Relaxed point defects in RuScCsC6N6 (F-43m)

Each is one defect in a periodic cell, named by the atoms that it adds and removes. Nearby atoms may have rearranged, and its site needn't be the most stable one. Unless it was free, the lattice is the bulk crystal's, which may come from another functional.

One N vacancy (C24Cs4N23Ru4Sc4, charge -3), loosely relaxed in r2SCAN:
59
Lattice="0 10.7076 0 -10.7076 0 0 0 0 10.7076" pbc="T T T"
N -5.713 2.204 0.003
C -5.462 3.349 0.009
C -3.318 5.345 0.01
N -2.144 5.339 0.016
Sc -10.667 5.359 0.016
Ru -5.32 5.358 0.003
C -10.542 8.71 0.042
Ru -10.487 10.7 0.02
N -10.678 7.534 0.057
C -5.319 5.359 2.004
C -10.559 10.683 2.003
N -10.683 5.327 2.194
Cs -2.84 8.496 2.215
N -5.692 10.704 2.179
Cs -8.145 2.271 2.347
N -5.32 5.362 3.177
N -10.701 10.674 3.178
C -5.432 10.702 3.323
C -10.676 5.336 3.365
N -8.487 0.003 5.27
Ru -5.316 0 5.348
C -5.313 1.997 5.345
N -10.694 2.169 5.347
N -5.316 7.533 5.35
C -5.313 8.705 5.349
C -7.316 10.705 5.302
N -5.312 3.17 5.362
C -10.682 3.34 5.365
Ru -10.666 5.343 5.37
C -8.663 5.343 5.372
N -7.492 5.346 5.373
N -3.137 5.345 5.361
C -1.965 5.342 5.364
Sc -5.315 5.352 5.356
C -10.681 7.345 5.364
N -10.689 8.516 5.372
Sc -10.662 10.696 5.352
C -3.315 10.703 5.375
N -2.141 10.703 5.401
C -10.685 5.354 7.374
C -5.468 10.704 7.351
N -10.521 0.002 7.535
N -5.306 5.336 7.538
Cs -2.953 2.305 8.41
Cs -8.136 8.336 8.428
N -5.72 0.003 8.497
N -10.697 5.374 8.545
C -10.446 0.005 8.714
C -5.309 5.349 8.711
N -3.042 0.037 10.643
C -8.253 0.008 10.682
Sc -6.236 0.012 10.688
C -1.861 0.028 10.662
C -10.482 1.999 10.699
N -10.578 3.177 10.694
N -8.493 5.397 10.701
C -7.322 5.379 10.706
C -5.432 7.378 10.701
N -5.675 8.525 10.693

One N vacancy (C24Cs4N23Ru4Sc4, charge +1), loosely relaxed in r2SCAN:
59
Lattice="0 10.7076 0 -10.7076 0 0 0 0 10.7076" pbc="T T T"
Ru -10.178 0.003 0.001
N -3.192 0 0.001
N -5.522 2.161 0.008
C -5.451 3.334 0.004
Ru -5.396 5.348 0.002
C -3.382 5.352 0.002
N -2.208 5.35 0.001
Sc -0.035 5.353 0
N -10.631 7.543 0.008
C -10.447 8.692 0.009
C -8.475 10.705 0.002
Sc -5.387 10.704 0.001
C -5.389 5.355 2.006
C -10.452 10.704 2.015
N -5.528 0.003 2.165
N -0.024 5.354 2.174
Cs -2.756 7.879 2.827
Cs -7.979 2.867 2.868
N -10.639 -0.001 3.165
N -5.378 5.356 3.179
C -5.453 0.001 3.338
C -0.018 5.353 3.346
N -8.572 0 5.348
N -5.37 3.176 5.35
C -0.021 7.359 5.348
N -0.029 8.532 5.346
C -7.401 0 5.351
C -3.384 0.003 5.356
N -2.21 0.003 5.358
C -5.383 2.004 5.351
N -0.032 2.171 5.361
C -0.024 3.343 5.359
Ru -0.014 5.348 5.354
C -8.718 5.356 5.356
N -7.546 5.355 5.356
Sc -5.368 5.351 5.355
N -3.192 5.352 5.352
C -2.019 5.353 5.352
N -5.374 7.528 5.358
C -5.387 8.701 5.357
Ru -5.397 10.705 5.354
Sc -0.036 10.705 5.354
C -5.455 0.002 7.37
C -0.028 5.355 7.362
N -10.623 0 7.543
N -5.366 5.351 7.531
Cs -7.978 7.838 7.839
Cs -2.752 2.825 7.88
N -0.037 5.353 8.534
N -5.528 10.706 8.544
C -10.438 0.002 8.692
C -5.379 5.352 8.703
C -2.02 0.004 10.703
C -10.439 2.016 10.698
N -10.623 3.165 10.7
N -8.571 5.356 10.705
C -7.399 5.354 10.706
C -5.45 7.366 10.704
N -5.522 8.54 10.7

One N vacancy (C24Cs4N23Ru4Sc4, charge -1, atomic moments summing to 1.1 μB), loosely relaxed in r2SCAN:
59
Lattice="0 10.7076 0 -10.7076 0 0 0 0 10.7076" pbc="T T T"
Ru -10.32 0.002 0.003
N -5.656 2.179 0.015
C -5.47 3.337 0.011
Sc -10.7 5.355 0.003
Ru -5.357 5.356 0.006
C -3.347 5.351 0.002
N -2.174 5.353 0.002
N -10.586 7.535 0.017
C -10.424 8.702 0.015
Sc -6.125 10.705 0.001
C -5.362 5.353 2.009
C -10.423 10.695 2.007
N -5.645 0.003 2.179
N -0.003 5.337 2.178
Cs -2.805 8.381 2.323
Cs -8.14 2.576 2.58
N -5.363 5.354 3.18
N -10.585 10.697 3.174
C -5.464 -0.001 3.338
C -0.004 5.348 3.35
N -0.007 2.176 5.34
N -8.529 10.704 5.349
Sc -10.7 0.001 5.355
Ru -5.358 0.002 5.355
C -5.356 2.006 5.35
N -5.356 3.178 5.351
C -0.009 3.348 5.353
N -3.182 5.35 5.353
C -2.011 5.35 5.352
C -8.703 5.352 5.356
N -7.531 5.352 5.357
Sc -5.351 5.354 5.357
Ru -0.002 5.356 5.357
C -0.006 7.36 5.354
N -5.36 7.53 5.358
N -0.004 8.531 5.365
C -5.359 8.702 5.357
C -7.359 10.703 5.351
C -3.346 10.704 5.354
N -2.174 10.705 5.353
C -0.012 5.354 7.362
C -5.472 10.701 7.371
N -10.581 0.005 7.535
N -5.353 5.347 7.534
Cs -8.141 8.126 8.13
Cs -2.837 2.342 8.371
N -0.012 5.367 8.534
N -5.657 10.699 8.529
C -10.42 0.007 8.702
C -5.353 5.348 8.705
N -2.92 0.004 10.699
C -1.742 0.001 10.702
C -10.42 2.007 10.69
N -10.58 3.174 10.692
N -8.529 5.353 10.705
C -7.358 5.351 10.706
C -5.466 7.371 10.697
N -5.648 8.53 10.692
C -8.261 10.706 10.704

One N vacancy (C24Cs4N23Ru4Sc4, charge -2, atomic moments summing to 0.5 μB), loosely relaxed in r2SCAN:
59
Lattice="0 10.7076 0 -10.7076 0 0 0 0 10.7076" pbc="T T T"
Sc -6.222 -0.001 -0.001
N -5.688 2.186 0.007
C -5.467 3.337 0.007
Ru -5.33 5.348 0.003
Sc -10.679 5.354 0.007
C -7.333 5.361 -0.001
C -3.329 5.354 0.005
N -2.156 5.356 0.009
N -10.63 7.534 0.033
C -10.5 8.708 0.023
Ru -10.457 10.706 0.002
C -5.336 5.358 2.007
C -10.501 10.692 1.999
N -5.657 0 2.183
N -10.689 5.334 2.185
Cs -2.824 8.442 2.254
Cs -8.145 2.383 2.395
N -5.33 5.36 3.179
N -10.63 10.689 3.173
C -5.444 10.705 3.335
C -10.679 5.346 3.356
N -8.505 0 5.337
C -5.326 2 5.349
N -10.696 2.172 5.339
C -7.334 10.705 5.342
N -5.319 3.173 5.357
C -10.684 3.343 5.356
Ru -10.673 5.345 5.362
C -8.666 5.353 5.361
N -7.494 5.353 5.362
Sc -5.319 5.351 5.356
N -3.144 5.353 5.353
C -1.972 5.352 5.354
C -10.681 7.353 5.357
N -5.325 7.529 5.353
N -10.692 8.524 5.368
C -5.329 8.701 5.355
Sc -10.681 10.701 5.352
Ru -5.336 10.705 5.357
C -3.33 10.706 5.353
N -2.157 10.705 5.353
C -5.463 -0.001 7.369
C -10.689 5.36 7.365
N -10.6 0.012 7.532
N -5.314 5.342 7.534
Cs -8.145 8.311 8.323
Cs -2.873 2.279 8.432
N -5.684 0.002 8.519
N -10.702 5.377 8.536
C -10.482 0.015 8.707
C -5.324 5.351 8.706
C -8.263 0.001 10.704
N -3.016 0.009 10.69
C -1.836 0.006 10.697
C -10.487 1.999 10.685
N -10.609 3.174 10.684
N -8.504 5.363 10.706
C -5.449 7.37 10.7
N -5.657 8.522 10.694

One Cs vacancy (C24Cs3N24Ru4Sc4, charge -1), loosely relaxed in r2SCAN:
59
Lattice="0 10.7076 0 -10.7076 0 0 0 0 10.7076" pbc="T T T"
Sc -5.38 0.022 0.014
Sc -10.686 5.334 0.018
C -5.343 5.373 1.986
C -0.011 10.703 1.989
N -0.039 5.395 2.183
N -5.311 10.663 2.178
Cs -2.66 8.039 2.657
N -5.321 5.399 3.156
N -0.036 10.675 3.16
C -5.334 10.689 3.348
C -0.014 5.368 3.354
Sc -10.681 0.031 5.32
Sc -5.383 5.33 5.321
N -3.197 5.361 5.35
C -5.339 1.996 5.363
N -0.032 2.19 5.391
N -5.317 3.167 5.39
C -0.011 3.361 5.365
C -8.716 5.371 5.369
N -7.545 5.396 5.395
C -2.025 5.367 5.353
Ru -0.018 5.368 5.363
C -0.012 7.374 5.359
N -5.348 7.521 5.354
N -0.005 8.546 5.354
C -5.337 8.693 5.357
N -8.517 10.667 5.398
C -7.347 10.694 5.367
Ru -5.344 10.699 5.354
C -3.334 10.698 5.36
N -2.161 10.705 5.355
C -0.012 5.371 7.366
C -5.337 10.701 7.362
N -5.348 5.359 7.509
N -0.008 10.704 7.507
Cs -2.674 2.68 8.005
Cs -8.008 8.029 8.019
N -0.007 5.368 8.538
N -5.342 10.701 8.534
C -5.343 5.361 8.681
C -0.009 10.699 8.679
N -3.187 0 10.695
C -0.009 2 10.685
N -5.315 2.187 10.652
N -0.032 3.171 10.66
C -5.34 3.357 10.681
N -8.521 5.402 10.655
C -7.35 5.373 10.68
Ru -5.348 5.36 10.686
C -3.34 5.36 10.695
N -2.168 5.358 10.699
C -5.342 7.366 10.691
N -0.007 7.52 10.699
N -5.343 8.539 10.694
C -0.008 8.692 10.692
C -8.709 10.692 10.683
N -7.538 10.661 10.651
C -2.015 10.706 10.69
Ru -0.011 10.698 10.686

One Sc vacancy (C24Cs4N24Ru4Sc3, charge -3), loosely relaxed in r2SCAN:
59
Lattice="0 10.7076 0 -10.7076 0 0 0 0 10.7076" pbc="T T T"
C -0.041 1.998 0.015
N -0.022 3.168 0.036
C -5.399 7.448 0.029
N -5.449 8.621 0.004
N -3.211 10.693 0.009
C -2.04 10.679 0.027
Ru -0.032 10.701 0.019
Sc -10.661 5.343 0.107
N -10.664 7.519 0.1
C -10.698 8.689 0.058
C -3.316 5.432 0.184
N -2.145 5.396 0.284
C -5.658 5.304 1.932
C -0.003 10.689 2.025
N -5.449 0.131 2.077
N -10.333 5.257 2.28
Cs -3.759 7.774 2.937
N -5.942 5.265 3.065
C -5.438 0.046 3.249
N -10.698 10.667 3.196
Cs -7.654 2.915 3.416
C -10.322 5.242 3.457
N -4.565 3.029 4.992
N -2.877 5.922 4.955
N -6.432 7.657 5.032
C -1.759 5.637 5.139
C -4.931 1.931 5.16
C -5.95 8.716 5.155
Ru -5.398 10.672 5.245
C -7.394 0.204 5.345
N -2.224 10.312 5.28
C -3.398 10.381 5.257
N -8.569 0.211 5.396
N -0.247 2.09 5.396
C -0.119 3.259 5.424
C -10.321 7.252 5.44
N -10.362 8.428 5.423
Sc -0.036 10.597 5.372
Ru -10.519 5.246 5.458
C -8.59 4.754 5.946
N -7.578 4.341 6.367
C -5.364 10.665 7.251
C -0.068 5.31 7.447
Cs -3.02 3.55 7.452
N -0.079 10.632 7.546
N -4.774 6.118 7.572
Cs -7.714 7.409 7.726
N -5.354 10.69 8.426
N -0.156 5.357 8.619
C -5.004 5.782 8.67
C -0.063 10.662 8.717
N -5.313 2.271 10.506
C -5.299 3.446 10.528
N -8.496 5.342 10.515
C -7.321 5.38 10.498
N -7.567 0.101 10.617
Sc -5.388 0.098 10.595
Ru -5.318 5.451 10.648
C -8.736 0.044 10.667

One Sc vacancy (C24Cs4N24Ru4Sc3, charge -2, atomic moments summing to 0.9 μB), loosely relaxed in r2SCAN:
59
Lattice="0 10.7076 0 -10.7076 0 0 0 0 10.7076" pbc="T T T"
C -0.041 1.995 0.014
N -0.025 3.167 0.038
C -5.407 7.446 0.026
N -5.451 8.617 0.008
N -3.212 10.692 0.007
C -2.04 10.681 0.023
Ru -0.027 10.694 0.018
Sc -10.667 5.339 0.108
N -10.672 7.514 0.094
C -10.702 8.685 0.053
C -3.316 5.423 0.176
N -2.147 5.391 0.275
C -5.618 5.337 1.952
C -0.01 10.696 2.028
N -5.445 0.124 2.085
N -10.338 5.267 2.279
Cs -3.599 7.816 2.882
N -5.887 5.296 3.09
N -0.004 10.675 3.2
C -5.439 0.042 3.254
Cs -7.654 2.926 3.327
C -10.331 5.254 3.453
N -2.91 5.889 4.944
N -4.623 3.044 5.046
N -6.377 7.627 5.036
C -1.787 5.62 5.132
C -5.904 8.693 5.141
C -4.962 1.932 5.184
C -7.404 0.2 5.332
N -2.226 10.308 5.292
C -3.398 10.377 5.271
Ru -5.403 10.667 5.253
N -8.576 0.217 5.381
N -0.254 2.091 5.401
C -0.127 3.257 5.426
C -10.335 7.261 5.422
N -10.37 8.435 5.403
Sc -0.043 10.602 5.371
Ru -10.539 5.249 5.463
C -8.591 4.784 5.911
N -7.563 4.386 6.311
C -5.362 10.651 7.26
Cs -3.008 3.49 7.53
C -0.068 5.313 7.451
N -0.067 10.628 7.541
N -4.822 6.081 7.568
Cs -7.736 7.485 7.756
N -5.353 10.681 8.432
N -0.149 5.356 8.621
C -5.035 5.761 8.675
C -0.056 10.661 8.712
N -5.309 2.264 10.511
C -5.297 3.437 10.538
N -8.503 5.343 10.52
C -7.331 5.382 10.509
N -7.562 0.098 10.621
Sc -5.387 0.092 10.604
C -8.732 0.043 10.672
Ru -5.324 5.444 10.659

One Ru vacancy (C24Cs4N24Ru3Sc4, charge -2), loosely relaxed in r2SCAN:
59
Lattice="0 10.7076 0 -10.7076 0 0 0 0 10.7076" pbc="T T T"
N -7.305 0.066 0.041
C -7.313 5.114 0.045
N -8.483 5.122 0.109
Sc -10.667 5.362 0.116
N -0.123 3.226 0.228
N -10.369 7.453 0.461
C -8.149 0.697 0.566
C -9.873 8.444 0.864
C -5.303 5.246 1.991
N -4.97 10.585 2.06
Cs -2.55 8.076 2.188
N -0.124 5.334 2.307
C -0.962 0.068 2.353
Cs -8.669 2.77 2.772
N -0.226 0.479 3.178
N -5.338 5.305 3.161
C -5.163 10.655 3.215
C -0.107 5.422 3.474
C -7.391 0.09 5.099
N -8.559 0.193 5.076
C -5.351 1.996 5.245
Ru -5.383 10.69 5.217
Sc -0.034 0.151 5.287
N -5.347 3.167 5.302
N -7.58 5.343 5.336
Sc -5.394 5.349 5.343
N -5.456 7.52 5.29
N -10.677 8.68 5.289
C -5.443 8.691 5.252
C -8.747 5.43 5.406
N -3.223 5.457 5.417
C -10.702 7.513 5.374
C -3.387 10.667 5.363
N -2.219 10.698 5.443
N -0.163 2.34 5.469
C -0.122 3.509 5.514
C -2.054 5.514 5.477
Ru -0.043 5.506 5.474
C -5.504 10.684 7.229
N -10.588 0.25 7.425
N -5.398 5.32 7.516
C -10.673 5.554 7.484
Cs -2.598 2.043 8.056
C -9.968 0.166 8.422
N -5.503 10.648 8.4
C -5.353 5.269 8.686
N -10.593 5.556 8.653
Cs -8.213 8.321 8.689
C -2.294 9.445 9.62
N -3.161 10.087 10.098
C -0.718 2.293 10.529
N -4.929 2.064 10.579
C -5.091 3.223 10.645
Sc -5.198 10.588 10.589
Ru -5.303 5.223 10.691
C -3.298 5.401 10.669
N -2.133 5.523 10.693
C -5.435 7.226 10.703
N -5.48 8.396 10.689

One C vacancy (C23Cs4N24Ru4Sc4, charge -1, atomic moments summing to 0.7 μB), loosely relaxed in r2SCAN:
59
Lattice="0 10.7076 0 -10.7076 0 0 0 0 10.7076" pbc="T T T"
Ru -10.261 0 0.004
N -8.173 -0.001 0
N -5.681 2.179 0.007
C -5.475 3.334 0.005
Sc -10.682 5.354 0
Ru -5.341 5.356 -0.001
C -3.332 5.354 0.002
N -2.159 5.355 0.003
N -10.555 7.539 0.014
C -10.373 8.702 0.011
C -5.347 5.354 2.005
C -10.374 10.701 2.006
N -10.696 5.34 2.176
N -5.668 10.705 2.176
Cs -2.782 8.396 2.31
Cs -8.095 2.55 2.552
N -5.349 5.355 3.177
N -10.557 10.702 3.169
C -10.692 5.35 3.348
C -5.47 10.704 3.332
C -5.343 2.007 5.348
N -10.703 2.175 5.347
N -5.344 3.178 5.348
Ru -5.342 0.003 5.351
C -3.334 0 5.355
N -2.16 0 5.354
C -10.698 3.347 5.356
Ru -10.692 5.352 5.354
C -8.684 5.355 5.357
N -7.512 5.355 5.359
Sc -5.332 5.355 5.353
N -3.162 5.353 5.351
C -1.991 5.352 5.351
C -10.696 7.359 5.351
N -5.347 7.531 5.361
N -10.701 8.531 5.359
C -5.345 8.703 5.361
Sc -10.684 10.707 5.355
N -8.513 10.705 5.352
C -7.342 10.705 5.352
C -5.48 0.001 7.372
C -10.703 5.357 7.36
N -10.555 0.004 7.541
N -5.335 5.349 7.53
Cs -8.095 8.155 8.155
Cs -2.795 2.318 8.391
N -5.689 0.001 8.527
N -0.001 5.367 8.532
C -10.371 0.005 8.703
C -5.336 5.352 8.701
Sc -6.218 0 10.707
N -2.781 0.002 10.701
C -1.604 0.001 10.703
C -10.37 2.005 10.692
N -10.552 3.168 10.691
N -8.512 5.353 10.703
C -7.341 5.353 10.704
C -5.472 7.375 10.702
N -5.674 8.531 10.698

One interstitial N atom (C24Cs4N25Ru4Sc4, charge +1), loosely relaxed in r2SCAN:
61
Lattice="0 10.7076 0 -10.7076 0 0 0 0 10.7076" pbc="T T T"
N -5.13 2.117 0.048
C -5.215 3.291 0.048
N -8.55 5.146 0.02
C -7.378 5.185 0.027
Ru -5.368 5.309 0.033
Sc -0.016 5.402 0.014
C -3.359 5.477 0.04
N -2.19 5.578 0.046
C -5.512 7.325 0.021
N -5.58 8.5 0.006
Sc -5.126 10.637 0.06
C -1.893 10.495 0.195
N -3.052 10.379 0.302
C -10.469 0.029 1.969
C -5.376 5.325 2.041
N -0.001 5.365 2.189
N -5.588 10.695 2.192
Cs -2.714 7.844 2.861
Cs -8.034 2.845 3.028
N -10.484 0.013 3.138
N -5.379 5.332 3.213
C -0.004 5.349 3.361
C -5.531 10.684 3.368
N -2.213 10.681 5.127
C -3.382 10.682 5.222
N -0.024 2.162 5.34
N -0.019 8.518 5.331
Sc -0.046 10.689 5.314
C -5.379 1.977 5.385
N -5.365 3.149 5.385
C -0.022 3.334 5.36
C -8.713 5.337 5.382
N -7.54 5.331 5.396
Sc -5.358 5.327 5.387
N -3.186 5.338 5.373
C -2.014 5.341 5.367
Ru -0.007 5.338 5.367
C -0.012 7.346 5.352
N -5.374 7.502 5.394
C -5.387 8.674 5.386
Ru -5.389 10.68 5.384
N -8.574 10.695 5.545
C -7.402 10.685 5.51
C -0.021 5.352 7.374
C -5.25 10.675 7.405
N -0.265 0.018 7.494
N -5.355 5.323 7.564
Cs -2.703 2.81 7.895
Cs -8.014 7.689 7.881
N -0.016 5.37 8.546
N -5.165 10.678 8.579
C -0.187 0.027 8.66
C -5.356 5.312 8.736
N -7.936 1.322 9.567
N -7.398 0.425 10.317
C -8.779 0.468 10.284
Ru -10.625 0.048 10.663
C -0.184 2.047 10.674
N -0.243 3.214 10.679
N -10.449 7.571 10.688
C -10.439 8.741 10.677

One interstitial N atom (C24Cs4N25Ru4Sc4, charge -1), loosely relaxed in r2SCAN:
61
Lattice="0 10.7076 0 -10.7076 0 0 0 0 10.7076" pbc="T T T"
N -8.514 5.228 0.011
C -7.341 5.231 0.012
Ru -5.335 5.29 0.028
C -3.331 5.422 0.03
N -2.162 5.524 0.028
C -5.406 7.285 0.028
N -5.43 8.454 0.043
N -5.183 2.119 0.099
C -5.227 3.288 0.061
N -3.258 10.52 0.084
N -7.524 10.643 0.08
Sc -5.505 10.644 0.067
C -2.088 10.572 0.058
C -10.648 0.031 1.941
C -5.338 5.319 2.035
Cs -7.959 2.419 2.227
N -10.694 5.375 2.17
N -5.347 10.638 2.252
Cs -2.693 8.134 2.568
N -10.616 0.012 3.116
N -5.343 5.345 3.207
C -10.694 5.359 3.342
C -5.354 10.662 3.421
Sc -10.693 0.007 5.299
N 0 2.177 5.329
C -10.704 3.349 5.343
Ru -10.704 5.357 5.349
C -2.004 5.355 5.349
C -10.699 7.365 5.33
N -10.702 8.537 5.305
C -3.336 10.688 5.336
N -2.166 10.693 5.252
C -5.338 1.985 5.394
N -5.334 3.157 5.381
N -7.521 5.347 5.372
Sc -5.357 5.332 5.383
C -8.693 5.352 5.361
N -3.177 5.35 5.356
N -5.344 7.508 5.401
C -5.341 8.68 5.413
N -8.519 10.696 5.429
C -7.346 10.696 5.43
Ru -5.339 10.687 5.417
C 0.001 5.367 7.356
C -5.307 10.689 7.418
N -0.132 0.001 7.477
N -5.32 5.303 7.558
Cs -2.784 2.495 8.199
Cs -7.995 8.48 8.285
N -0.003 5.376 8.528
N -5.306 10.675 8.588
C -0.147 0.02 8.652
C -5.324 5.292 8.73
N -8.023 1.229 9.79
C -8.768 0.387 10.401
Ru -0.078 0.047 10.648
C -0.196 2.047 10.675
N -0.19 3.222 10.692
Sc -10.687 5.398 10.7
N -10.537 7.58 10.698
C -10.59 8.755 10.678

One interstitial Cs atom (C24Cs5N24Ru4Sc4, charge +1), loosely relaxed in r2SCAN:
61
Lattice="0 10.7076 0 -10.7076 0 0 0 0 10.7076" pbc="T T T"
C -8.705 0.008 0.001
N -7.533 0.012 0.004
N -3.178 0.031 0.018
Ru 0 0.008 -0.001
C -0.015 2.013 0.005
N -5.313 2.179 0.019
N -0.041 3.186 0.036
C -5.343 3.352 0.002
N -2.17 5.327 0.05
Ru -5.348 5.354 0.002
C -3.343 5.351 0.019
C -5.355 7.357 0.006
N -0.003 7.537 0.001
N -5.354 8.529 0.004
C -0.015 0.012 1.996
C -5.354 5.35 2.005
N -5.313 0.04 2.159
N -0.024 5.318 2.174
Cs -8.046 2.67 2.662
Cs -2.69 2.682 2.671
Cs -2.68 8.044 2.671
N -0.045 0.033 3.169
N -5.33 5.322 3.178
C -5.344 0.009 3.331
C -0.001 5.34 3.346
N -8.529 0.01 5.326
C -7.357 0.01 5.328
Ru -5.351 0.006 5.335
C -3.347 0.003 5.338
N -2.175 0.023 5.311
C -5.349 2.009 5.336
N -0.039 2.17 5.304
N -5.322 3.182 5.315
C -0.008 3.343 5.335
N -3.183 5.322 5.303
C -2.011 5.346 5.33
Ru -0.007 5.347 5.347
C -0.006 7.35 5.342
N -5.348 7.535 5.338
N -0.007 8.521 5.338
C -5.35 8.707 5.334
C -8.707 5.341 5.351
N -7.535 5.343 5.351
Sc -5.372 5.374 5.369
Sc -10.694 10.685 5.364
C -5.352 0.007 7.339
C -0.01 5.348 7.35
N -0.007 0.006 7.528
N -5.342 5.348 7.532
Cs -2.666 2.697 8.025
Cs -8.011 8.033 8.019
N -5.351 0.006 8.511
N -0.019 5.345 8.521
C -0.006 0.006 8.7
C -5.345 5.349 8.704
C -2.005 0.008 10.7
N -8.528 5.347 10.705
Sc -10.689 5.372 10.685
C -7.356 5.351 10.705
C -0.003 8.709 10.704
Sc -5.366 10.697 10.68

N in place of one Cs atom (C24Cs3N25Ru4Sc4, charge +2), loosely relaxed in r2SCAN:
60
Lattice="0 10.7076 0 -10.7076 0 0 0 0 10.7076" pbc="T T T"
N -0.027 7.57 0.149
Ru -10.634 0.047 0.182
C -10.68 8.731 0.208
N -3.115 10.651 0.172
C -1.954 10.703 0.236
C -10.222 0.458 1.919
C -5.409 5.297 1.987
N -5.412 10.579 2.147
N -0.101 5.282 2.158
Cs -2.959 7.757 2.692
N -9.657 1.031 2.88
N -5.396 5.324 3.157
C -0.092 5.302 3.328
C -5.419 10.605 3.317
N -9.19 1.519 3.848
N -2.124 0 5.15
C -0.043 7.446 5.218
N -0.013 8.621 5.166
C -3.298 10.669 5.202
Sc -5.459 5.254 5.312
N -3.271 5.34 5.34
C -2.102 5.396 5.342
Ru -0.092 5.405 5.35
N -5.376 7.445 5.345
C -5.335 8.614 5.34
Ru -5.343 10.625 5.341
C -5.349 1.929 5.352
N -5.345 3.098 5.399
C -8.787 5.375 5.362
N -7.619 5.365 5.403
C -0.125 3.417 5.488
C -7.328 10.608 5.468
Sc -10.694 0.055 5.578
N -0.172 2.242 5.598
N -8.506 10.583 5.571
C -5.169 10.646 7.347
C -0.067 5.538 7.356
N -5.407 5.3 7.507
N -0.161 10.593 7.682
Cs -2.932 2.883 7.994
Cs -7.826 7.772 8.001
N -0.033 5.591 8.526
N -5.074 10.677 8.514
C -5.399 5.296 8.678
C -0.113 10.61 8.846
N -0.08 3.197 10.419
N -7.482 10.63 10.402
C -0.004 2.044 10.546
C -8.636 10.697 10.536
N -5.311 2.115 10.668
C -5.372 3.284 10.692
C -7.412 5.315 10.688
Ru -5.402 5.298 10.687
C -3.388 5.322 10.689
N -8.581 5.371 10.666
N -2.217 5.359 10.685
Sc -0.033 5.372 10.695
C -5.38 7.31 10.678
N -5.344 8.481 10.665
Sc -5.301 10.664 10.686

N in place of one Cs atom (C24Cs3N25Ru4Sc4, charge -2), loosely relaxed in r2SCAN:
60
Lattice="0 10.7076 0 -10.7076 0 0 0 0 10.7076" pbc="T T T"
Sc -5.36 0.027 0.041
C -0.004 2.003 0.045
N -0.025 3.179 0.049
C -5.345 3.355 0.009
C -3.339 5.349 0.043
C -7.351 5.363 0.006
Ru -5.346 5.367 0.034
N -2.168 5.351 0.044
C -5.354 7.374 0.032
N -5.355 8.545 0.026
C -8.709 10.705 0.038
N -7.533 10.681 0.038
Sc -10.684 5.35 0.056
C -5.372 5.338 2.049
C -0.206 10.482 1.956
N -0.009 5.508 2.221
N -5.215 10.692 2.205
Cs -2.947 7.761 2.69
N -0.899 9.724 2.727
N -10.504 0.22 3.172
N -5.346 5.365 3.22
C -5.218 0.036 3.375
C -10.665 5.505 3.391
Sc -10.58 0.129 5.166
N -8.406 0.034 5.405
C -7.239 0.05 5.374
Ru -5.232 0.054 5.383
C -3.23 0.098 5.419
N -2.063 0.169 5.439
C -5.248 2.061 5.407
N -10.639 2.3 5.406
N -5.236 3.232 5.445
C -10.634 3.467 5.379
Sc -5.315 5.392 5.394
N -3.124 5.437 5.364
Ru -10.654 5.472 5.403
C -8.645 5.488 5.417
C -1.951 5.456 5.382
C -10.628 7.481 5.437
N -5.249 7.583 5.366
C -5.24 8.757 5.379
N -7.474 5.506 5.451
N -10.57 8.648 5.461
C -5.312 0.026 7.389
N -10.563 0.155 7.434
C -10.684 5.403 7.404
N -5.284 5.409 7.565
Cs -2.31 2.529 7.961
Cs -8.19 8.397 7.958
C -10.602 0.115 8.605
N -0.015 5.321 8.572
N -5.394 10.698 8.558
C -5.311 5.384 8.736
N -3.178 0.006 10.599
Ru 0.001 0.002 10.626
N -10.705 7.531 10.599
C -0.006 8.706 10.58
C -2.002 10.706 10.586
N -5.332 2.185 10.689
N -8.521 5.377 10.692

N in place of one Cs atom (C24Cs3N25Ru4Sc4, charge -1, atomic moments summing to 0.7 μB), loosely relaxed in r2SCAN:
60
Lattice="0 10.7076 0 -10.7076 0 0 0 0 10.7076" pbc="T T T"
Sc -5.332 0.024 0.034
Sc -10.684 5.378 0.042
Ru -5.345 5.361 0.008
C -3.338 5.355 0.031
N -2.165 5.361 0.032
C -5.35 7.366 0.02
N -5.345 8.538 0.014
C -8.67 0.025 0.058
C -10.68 2.037 0.065
N -0.008 3.208 0.064
N -7.499 10.696 0.054
C -0.18 10.518 1.939
C -5.389 5.325 2.017
N -0.011 5.557 2.199
N -5.155 10.689 2.194
Cs -3.018 7.693 2.665
N -0.883 9.792 2.81
N -10.599 0.104 3.209
N -5.369 5.344 3.189
C -5.18 0.023 3.365
C -10.677 5.534 3.37
C -7.238 0.033 5.334
C -10.669 3.477 5.335
N -3.151 5.423 5.343
N -5.282 7.559 5.35
N -8.408 0.03 5.355
Ru -5.235 0.031 5.376
Sc -10.572 0.139 5.379
C -3.228 0.075 5.441
C -5.242 2.035 5.4
N -10.672 2.306 5.352
N -5.233 3.206 5.449
Sc -5.344 5.364 5.369
Ru -10.679 5.475 5.385
C -8.67 5.474 5.41
C -1.979 5.457 5.362
C -5.251 8.732 5.365
N -2.058 0.142 5.484
N -7.499 5.486 5.456
C -10.636 7.478 5.453
N -10.57 8.647 5.498
C -5.315 0.004 7.377
C -0.003 5.394 7.388
N -10.497 0.215 7.505
N -5.288 5.401 7.545
Cs -2.569 2.718 8.032
Cs -7.992 8.144 8.036
N -5.382 10.684 8.547
N -0.036 5.33 8.558
C -10.55 0.162 8.673
C -5.31 5.385 8.717
N -3.145 0.011 10.588
C -1.973 0.022 10.582
N -5.303 2.187 10.648
N -8.524 5.408 10.647
N -10.699 7.57 10.588
C -10.689 8.741 10.579
Ru -10.677 0.034 10.658
C -5.339 3.356 10.688
C -7.354 5.371 10.682
